Relaxed structures from a DFT study of one Fe atom on free-standing monolayer 1T-PtSe2 with two Se vacancies, one in each face and as close as they can be

They can include metastable forms and reference structures, such as a clean host or a free molecule. Learned potentials proposed many of the starting structures, and made any amorphous part.

A slab (FePt16Se30, net moment 2 μB), relaxed in r2SCAN+rVV10:
47
Lattice="14.737 0 0 -7.3685 12.7626 0 0 0 17" pbc="T T F"
Se 0.83 2.441 6.969
Se 4.694 2.711 6.992
Se 2.754 5.799 6.994
Se 0.906 9.046 6.981
Se -2.78 9.056 6.999
Se 4.65 9.105 7.024
Se -0.931 12.249 7.025
Se 2.786 12.248 7.035
Se -4.661 12.267 6.994
Se 8.313 2.683 7.077
Se -0.941 5.821 7.059
Se 10.175 5.809 7.094
Se 6.471 5.887 7.078
Se 8.257 9.166 7.072
Se 12.081 2.561 7.166
Pt 13.747 0.873 7.952
Pt 2.754 1.564 8.306
Pt -4.627 8.02 8.336
Pt -0.937 7.988 8.327
Pt 2.765 7.979 8.293
Pt -2.812 11.19 8.307
Pt 0.92 11.169 8.33
Pt -6.519 11.379 8.324
Pt 6.444 1.601 8.373
Pt 10.144 1.592 8.401
Pt 0.913 4.804 8.368
Pt 4.608 4.785 8.362
Pt 8.302 4.805 8.411
Pt 6.468 8.06 8.393
Pt 4.582 11.184 8.414
Pt -2.717 4.747 8.464
Fe 0.517 2.153 9.397
Se 12.049 0.509 9.63
Se 0.93 6.943 9.631
Se 2.716 10.06 9.645
Se -4.635 10.157 9.645
Se 4.556 0.54 9.653
Se 8.283 0.514 9.69
Se 2.712 3.681 9.719
Se 6.442 3.735 9.708
Se 10.136 3.708 9.75
Se 4.599 6.94 9.656
Se -2.791 6.97 9.674
Se 8.3 6.963 9.71
Se -0.947 10.105 9.657
Se 6.479 10.251 9.668
Se -0.83 4.066 10.031

A slab (FePt16Se30, net moment 2 μB), relaxed in r2SCAN+rVV10:
47
Lattice="14.737 0 0 -7.3685 12.7626 0 0 0 17" pbc="T T F"
Se 0.887 2.709 6.977
Se 11.798 2.741 7.018
Se -4.666 12.197 6.961
Se 4.652 2.698 7.061
Se 8.272 2.665 7.144
Se -0.969 5.849 7.117
Se 2.719 5.833 7.089
Se 10.096 5.817 7.119
Se 6.425 5.861 7.121
Se -2.785 9.02 7.057
Se 8.272 8.974 7.099
Se 0.916 9.066 7.064
Se 4.658 9.159 7.142
Se -0.928 12.243 7.082
Se 2.833 12.27 7.161
Pt 0.049 0.684 7.948
Pt 2.728 1.607 8.198
Pt -2.814 11.167 8.349
Pt 6.402 1.592 8.434
Pt 0.871 4.782 8.431
Pt 4.566 4.779 8.422
Pt -0.932 7.996 8.4
Pt 2.765 8.003 8.386
Pt 10.122 7.96 8.419
Pt 8.294 11.11 8.359
Pt 0.933 11.185 8.409
Pt 10.096 1.613 8.509
Pt 8.248 4.792 8.463
Pt 11.936 4.81 8.481
Pt 6.445 8.007 8.462
Pt 4.652 11.219 8.551
Fe 13.08 2.013 8.842
Se 4.463 0.529 9.651
Se 2.702 3.632 9.674
Se 4.571 6.927 9.744
Se 0.923 6.965 9.727
Se -4.588 10.093 9.705
Se -0.944 10.121 9.715
Se 2.718 10.087 9.749
Se 8.243 0.525 9.775
Se 6.392 3.722 9.773
Se 10.077 3.757 9.826
Se 8.276 6.921 9.781
Se -2.764 6.951 9.759
Se 6.513 10.177 9.765
Se 11.769 0.447 10.039
Se -0.933 3.98 9.989

A slab (FePt16Se30, net moment 2 μB), relaxed in r2SCAN+rVV10:
47
Lattice="14.737 0 0 -7.3685 12.7626 0 0 0 17" pbc="T T F"
Se 11.834 2.771 7.047
Se 4.659 2.736 7.207
Se 8.285 2.721 7.235
Se 2.738 5.84 7.221
Se -0.924 5.878 7.197
Se 6.432 5.921 7.241
Se 10.102 5.907 7.213
Se -2.764 9.087 7.194
Se 0.93 9.092 7.186
Se 8.26 9.109 7.245
Se -4.66 12.274 7.236
Se -0.907 12.29 7.211
Se 2.834 12.299 7.235
Se 0.806 2.52 7.32
Se 4.649 9.172 7.26
Pt 6.489 12.569 7.376
Pt 2.742 1.595 8.522
Pt 10.149 1.666 8.548
Fe 13.543 1.848 8.52
Pt -2.78 4.834 8.517
Pt 0.886 4.784 8.545
Pt -4.615 8.043 8.533
Pt -0.913 8.021 8.515
Pt 2.777 8.018 8.503
Pt -2.763 11.214 8.518
Pt 0.951 11.22 8.522
Pt 6.441 1.64 8.562
Pt 4.579 4.811 8.569
Pt 8.269 4.851 8.561
Pt 6.455 8.074 8.59
Pt -6.417 11.244 8.595
Pt 4.64 11.274 8.632
Se 4.569 0.571 9.848
Se 0.933 6.944 9.822
Se -2.761 6.96 9.837
Se -0.901 10.147 9.839
Se 8.317 0.58 9.864
Se 2.722 3.701 9.87
Se 6.435 3.771 9.893
Se 10.122 3.79 9.868
Se 4.593 6.964 9.868
Se 8.292 6.98 9.889
Se 2.748 10.118 9.863
Se -4.569 10.16 9.876
Se 6.491 10.227 9.93
Se 11.989 0.617 9.953
Se -0.965 3.817 9.952

A slab (FePt16Se30, net moment 2 μB), relaxed in r2SCAN+rVV10:
47
Lattice="14.737 0 0 -7.3685 12.7626 0 0 0 17" pbc="T T F"
Se 11.727 2.852 6.967
Se 1.004 2.698 7.078
Se 4.64 2.694 7.238
Se 8.235 2.698 7.239
Se -0.936 5.917 7.194
Se 2.752 5.855 7.213
Se 10.082 5.901 7.219
Se 0.921 9.088 7.23
Se 6.426 5.899 7.256
Se -2.774 9.084 7.251
Se 8.279 9.104 7.329
Se 4.635 9.152 7.326
Se -4.675 12.206 7.304
Se 2.832 12.248 7.291
Se -0.931 12.274 7.257
Fe -1.053 2.43 8.235
Pt 13.964 0.099 8.531
Pt 2.73 1.6 8.499
Pt 10.144 1.655 8.529
Pt 0.898 4.811 8.518
Pt -2.789 4.86 8.525
Pt 2.758 7.998 8.548
Pt 6.421 1.622 8.601
Pt 4.579 4.797 8.566
Pt 8.263 4.824 8.571
Pt -4.613 8.009 8.583
Pt -0.921 8.022 8.555
Pt 6.448 8.024 8.619
Pt -2.771 11.195 8.589
Pt 0.935 11.203 8.572
Pt -6.376 11.115 8.7
Pt 4.559 11.191 8.77
Se 4.518 0.565 9.894
Se 8.331 0.579 9.886
Se 12.019 0.655 9.901
Se 2.705 3.699 9.851
Se 6.426 3.76 9.915
Se 10.127 3.775 9.864
Se -2.757 6.945 9.88
Se 0.913 6.926 9.856
Se 4.582 6.927 9.891
Se 8.29 6.935 9.926
Se -0.902 10.13 9.908
Se 2.672 10.062 9.937
Se -0.946 3.973 10.033
Se -4.453 10.051 10.028
Se 6.47 10.137 10.013

A slab (FePt16Se30, net moment 2 μB), relaxed in r2SCAN+rVV10:
47
Lattice="14.737 0 0 -7.3685 12.7626 0 0 0 17" pbc="T T F"
Se 11.715 2.852 6.868
Se 4.643 2.668 7.126
Se 8.104 2.716 7.068
Se 6.366 5.831 7.086
Se -0.97 5.887 7.126
Se 10.051 5.906 7.101
Se -2.808 9.076 7.113
Se 0.904 9.08 7.129
Se 8.227 9.052 7.123
Se 0.802 2.603 7.197
Se 2.677 5.826 7.153
Se 4.59 9.108 7.161
Se -4.753 12.233 7.161
Se -0.929 12.251 7.174
Se 2.936 12.253 7.264
Pt 2.696 1.613 8.387
Pt 10.091 1.683 8.376
Pt 8.213 4.803 8.421
Pt 11.888 4.868 8.429
Pt -0.953 8.022 8.443
Pt 6.416 7.964 8.447
Pt 10.077 8.024 8.45
Pt -2.829 11.195 8.447
Pt 6.413 1.598 8.513
Pt 0.838 4.777 8.483
Pt 4.54 4.772 8.455
Pt 2.733 7.995 8.457
Pt 0.954 11.2 8.473
Pt 8.199 11.168 8.515
Pt 4.713 11.128 8.651
Pt 0.029 0.916 8.812
Fe 12.633 2.175 8.909
Se 4.498 0.545 9.782
Se 8.367 0.58 9.78
Se 2.687 3.682 9.768
Se 6.397 3.749 9.793
Se 10.062 3.764 9.761
Se 0.874 6.947 9.781
Se 4.565 6.906 9.771
Se 8.249 6.912 9.768
Se -2.803 6.975 9.774
Se -4.663 10.146 9.76
Se -0.943 10.147 9.767
Se 2.745 10.096 9.798
Se 6.515 9.988 9.873
Se -1.017 4.003 9.987
Se 12.832 0.192 10.132

A slab (FePt16Se30, net moment 2 μB), relaxed in r2SCAN+rVV10:
47
Lattice="14.737 0 0 -7.3685 12.7626 0 0 0 17" pbc="T T F"
Se 11.641 2.747 6.97
Se -0.903 5.834 7.25
Se 2.79 5.841 7.309
Se 6.467 5.868 7.343
Se 10.104 5.898 7.327
Se 0.922 9.047 7.292
Se -2.803 9.051 7.29
Se 4.632 9.082 7.347
Se -0.933 12.245 7.343
Se 2.834 12.249 7.28
Se -4.742 12.272 7.331
Se 0.909 2.577 7.37
Se 4.675 2.673 7.354
Se 8.269 2.661 7.369
Se 8.266 9.087 7.355
Fe 12.623 0.624 7.601
Pt 11.992 4.723 8.537
Pt 2.769 1.619 8.585
Pt 10.129 1.607 8.633
Pt 0.926 4.769 8.599
Pt -0.935 7.971 8.59
Pt 2.769 7.978 8.626
Pt -2.838 11.186 8.606
Pt 0.93 11.16 8.638
Pt 6.454 1.59 8.706
Pt 4.612 4.783 8.669
Pt 8.296 4.801 8.673
Pt -4.624 8.012 8.664
Pt 6.46 8.025 8.694
Pt 4.647 11.154 8.694
Pt 8.149 11.329 8.675
Pt -0.253 1.288 9.05
Se -0.881 3.576 9.834
Se 10.175 3.721 9.941
Se -2.741 6.852 9.907
Se 0.898 6.9 9.923
Se -0.957 10.098 9.921
Se -4.691 10.191 9.927
Se 4.535 0.521 9.975
Se 8.347 0.51 10.005
Se 12.216 0.497 10.03
Se 2.745 3.706 9.965
Se 6.458 3.734 10.018
Se 4.603 6.925 9.975
Se 8.293 6.931 10.001
Se 2.683 10.048 10.007
Se 6.452 10.164 10.006

A slab (FePt16Se30, net moment 2 μB), relaxed in r2SCAN+rVV10:
47
Lattice="14.737 0 0 -7.3685 12.7626 0 0 0 17" pbc="T T F"
Se -2.777 9.04 7.149
Se 0.928 9.046 7.143
Se 0.885 2.606 7.162
Se 4.627 2.674 7.178
Se 8.287 2.668 7.202
Se 11.923 2.663 7.157
Se -0.93 5.841 7.15
Se 2.772 5.845 7.162
Se 6.452 5.846 7.203
Se 10.112 5.84 7.186
Se 8.266 8.997 7.156
Se 4.646 9.087 7.188
Se -4.671 12.23 7.16
Se -0.923 12.245 7.16
Se 2.822 12.247 7.188
Fe 6.474 12.249 7.319
Pt 2.727 1.577 8.43
Pt -0.914 1.585 8.485
Pt 6.42 1.592 8.517
Pt 10.149 1.596 8.532
Pt -2.755 4.771 8.499
Pt 0.914 4.771 8.466
Pt 4.587 4.767 8.517
Pt 8.286 4.786 8.538
Pt -4.616 7.995 8.498
Pt -0.923 7.978 8.47
Pt 2.772 7.988 8.478
Pt 6.455 7.995 8.531
Pt -6.454 11.182 8.483
Pt -2.781 11.172 8.464
Pt 0.933 11.173 8.477
Pt 4.637 11.188 8.559
Se 4.533 0.522 9.802
Se 8.283 0.526 9.827
Se 2.717 3.667 9.803
Se -2.76 6.918 9.8
Se 0.922 6.915 9.789
Se 4.595 6.915 9.827
Se -0.922 10.108 9.787
Se 2.712 10.077 9.841
Se 6.495 10.151 9.849
Se 12.036 0.553 9.85
Se 6.431 3.715 9.857
Se 10.142 3.723 9.85
Se -0.896 3.775 9.855
Se 8.293 6.926 9.85
Se -4.55 10.103 9.853

A slab (FePt16Se30, net moment 2 μB), relaxed in r2SCAN+rVV10:
47
Lattice="14.737 0 0 -7.3685 12.7626 0 0 0 17" pbc="T T F"
Se 0.861 2.653 7.15
Se 11.907 2.699 7.146
Se 8.253 9.031 7.146
Se -2.785 9.079 7.15
Se 0.925 9.087 7.143
Se -4.679 12.249 7.149
Se 4.644 2.726 7.159
Se 8.277 2.695 7.211
Se -0.937 5.878 7.15
Se 2.761 5.888 7.174
Se 6.434 5.888 7.211
Se 10.115 5.885 7.199
Se 4.639 9.134 7.196
Se -0.928 12.277 7.173
Se 2.823 12.28 7.196
Pt 2.718 1.614 8.44
Pt -0.927 1.62 8.514
Pt 6.423 1.63 8.522
Pt 10.137 1.631 8.534
Pt -2.765 4.808 8.501
Pt 0.901 4.808 8.469
Pt 4.584 4.814 8.522
Pt 8.279 4.824 8.53
Pt -4.626 8.031 8.5
Pt -0.93 8.016 8.463
Pt 2.77 8.035 8.483
Pt 6.442 8.031 8.533
Pt -6.468 11.218 8.515
Pt -2.793 11.206 8.468
Pt 0.936 11.21 8.482
Pt 4.628 11.225 8.567
Fe 0.881 0.554 9.68
Se 4.533 0.555 9.811
Se 8.279 0.558 9.838
Se 12.027 0.573 9.837
Se 2.709 3.715 9.812
Se -0.91 3.807 9.845
Se 10.133 3.762 9.85
Se -2.756 6.962 9.813
Se 0.904 6.956 9.798
Se 4.585 6.958 9.838
Se 8.286 6.961 9.849
Se -4.565 10.138 9.844
Se -0.931 10.135 9.797
Se 2.73 10.13 9.82
Se 6.471 10.196 9.837
Se 6.429 3.756 9.857

A slab (FePt16Se30, net moment 2 μB), relaxed in r2SCAN+rVV10:
47
Lattice="14.737 0 0 -7.3685 12.7626 0 0 0 17" pbc="T T F"
Se 11.682 2.802 6.73
Se 8.063 2.796 6.998
Se 0.887 2.575 7.141
Se 4.594 2.711 7.105
Se -0.924 5.85 7.051
Se 2.745 5.875 7.117
Se 6.395 5.916 7.111
Se 10.078 5.925 7.101
Se -2.803 9.053 7.087
Se 0.927 9.061 7.094
Se 2.925 12.195 7.104
Se -4.748 12.256 7.124
Se -0.94 12.254 7.096
Se 8.251 9.097 7.183
Se 4.624 9.154 7.222
Fe 12.345 0.884 8.036
Pt 9.981 1.68 8.176
Pt 11.956 4.74 8.31
Pt 2.744 1.609 8.369
Pt 6.392 1.624 8.43
Pt 0.889 4.763 8.394
Pt 8.237 4.837 8.415
Pt -0.935 7.984 8.389
Pt -2.827 11.191 8.395
Pt 0.948 11.194 8.407
Pt 4.564 4.806 8.453
Pt -4.625 8.017 8.468
Pt 2.753 8.006 8.453
Pt 6.45 8.029 8.519
Pt 8.191 11.303 8.519
Pt 4.752 11.166 8.668
Pt -0.127 1.229 8.907
Se -0.921 3.574 9.628
Se 10.1 3.688 9.624
Se 4.532 0.534 9.747
Se 8.333 0.592 9.672
Se 2.713 3.696 9.749
Se -2.745 6.852 9.705
Se 0.882 6.903 9.728
Se -0.923 10.131 9.697
Se -4.652 10.186 9.741
Se 6.415 3.75 9.767
Se 4.582 6.931 9.793
Se 8.289 6.927 9.803
Se 2.672 10.089 9.832
Se 6.536 10.099 9.906
Se 12.74 0.3 10.27

A slab (FePt16Se30, net moment 2 μB), relaxed in r2SCAN+rVV10:
47
Lattice="14.737 0 0 -7.3685 12.7626 0 0 0 17" pbc="T T F"
Se 1.081 2.792 6.961
Se 11.742 2.796 7.011
Se 4.628 2.687 7.25
Se -0.94 5.912 7.174
Se 2.776 5.884 7.225
Se 10.084 5.867 7.24
Se -2.779 9.054 7.218
Se 0.933 9.085 7.226
Se -4.717 12.208 7.235
Se 8.228 2.681 7.271
Se 6.428 5.877 7.283
Se 8.275 9.019 7.295
Se 4.663 9.16 7.348
Se 2.856 12.237 7.326
Se -0.932 12.265 7.256
Fe -0.93 2.441 8.159
Pt 2.679 1.578 8.449
Pt -2.78 4.829 8.519
Pt 0.908 4.823 8.491
Pt -0.921 8.013 8.537
Pt -2.804 11.182 8.538
Pt 6.408 1.605 8.614
Pt 10.145 1.635 8.569
Pt 4.568 4.783 8.589
Pt 8.262 4.803 8.599
Pt -4.602 7.974 8.58
Pt 2.773 8.012 8.564
Pt -6.416 11.133 8.641
Pt 0.931 11.196 8.577
Pt 6.458 8.018 8.65
Pt 4.598 11.202 8.802
Pt 14.107 0.3 9.051
Se 2.679 3.679 9.838
Se 4.461 0.544 9.857
Se 8.31 0.559 9.91
Se 6.412 3.738 9.934
Se 10.14 3.761 9.882
Se -2.733 6.926 9.881
Se 0.909 6.929 9.856
Se 4.583 6.923 9.917
Se 8.301 6.919 9.942
Se -4.554 10.083 9.901
Se -0.935 10.127 9.879
Se 2.691 10.08 9.938
Se 11.934 0.585 10.021
Se -0.92 3.914 9.983
Se 6.492 10.137 10.039

A slab (FePt16Se30, net moment 2 μB), relaxed in r2SCAN+rVV10:
47
Lattice="14.737 0 0 -7.3685 12.7626 0 0 0 17" pbc="T T F"
Se 0.837 2.687 7.046
Se 11.912 2.742 7.047
Se 4.598 2.677 7.136
Se 2.705 5.848 7.135
Se -0.977 5.89 7.131
Se 8.22 9.036 7.124
Se -2.825 9.07 7.11
Se 0.882 9.073 7.106
Se -4.737 12.253 7.07
Se -0.962 12.265 7.13
Se 2.8 12.253 7.129
Se 8.254 2.662 7.176
Se 6.397 5.852 7.16
Se 10.088 5.869 7.162
Se 4.587 9.089 7.151
Pt 2.65 1.617 8.367
Pt -0.969 8.025 8.438
Pt 2.725 8.003 8.438
Pt -2.854 11.208 8.409
Pt 0.91 11.2 8.43
Pt 8.206 11.179 8.406
Pt 6.402 1.602 8.496
Pt 10.149 1.623 8.454
Fe -1.006 1.957 8.48
Pt 0.849 4.805 8.452
Pt 4.543 4.785 8.477
Pt 8.245 4.799 8.483
Pt 11.939 4.822 8.482
Pt 6.404 7.998 8.482
Pt 10.077 8.016 8.466
Pt 4.614 11.183 8.478
Pt 0.605 0.665 9.625
Se 4.467 0.559 9.738
Se 12.149 0.559 9.681
Se 8.308 0.547 9.778
Se 2.667 3.693 9.764
Se 6.395 3.738 9.813
Se 10.106 3.737 9.802
Se 0.867 6.947 9.765
Se 4.545 6.928 9.788
Se 8.247 6.935 9.805
Se -2.801 6.965 9.786
Se 2.666 10.094 9.792
Se -4.653 10.161 9.754
Se -0.978 10.151 9.758
Se 6.435 10.17 9.764
Se -0.95 3.898 9.954
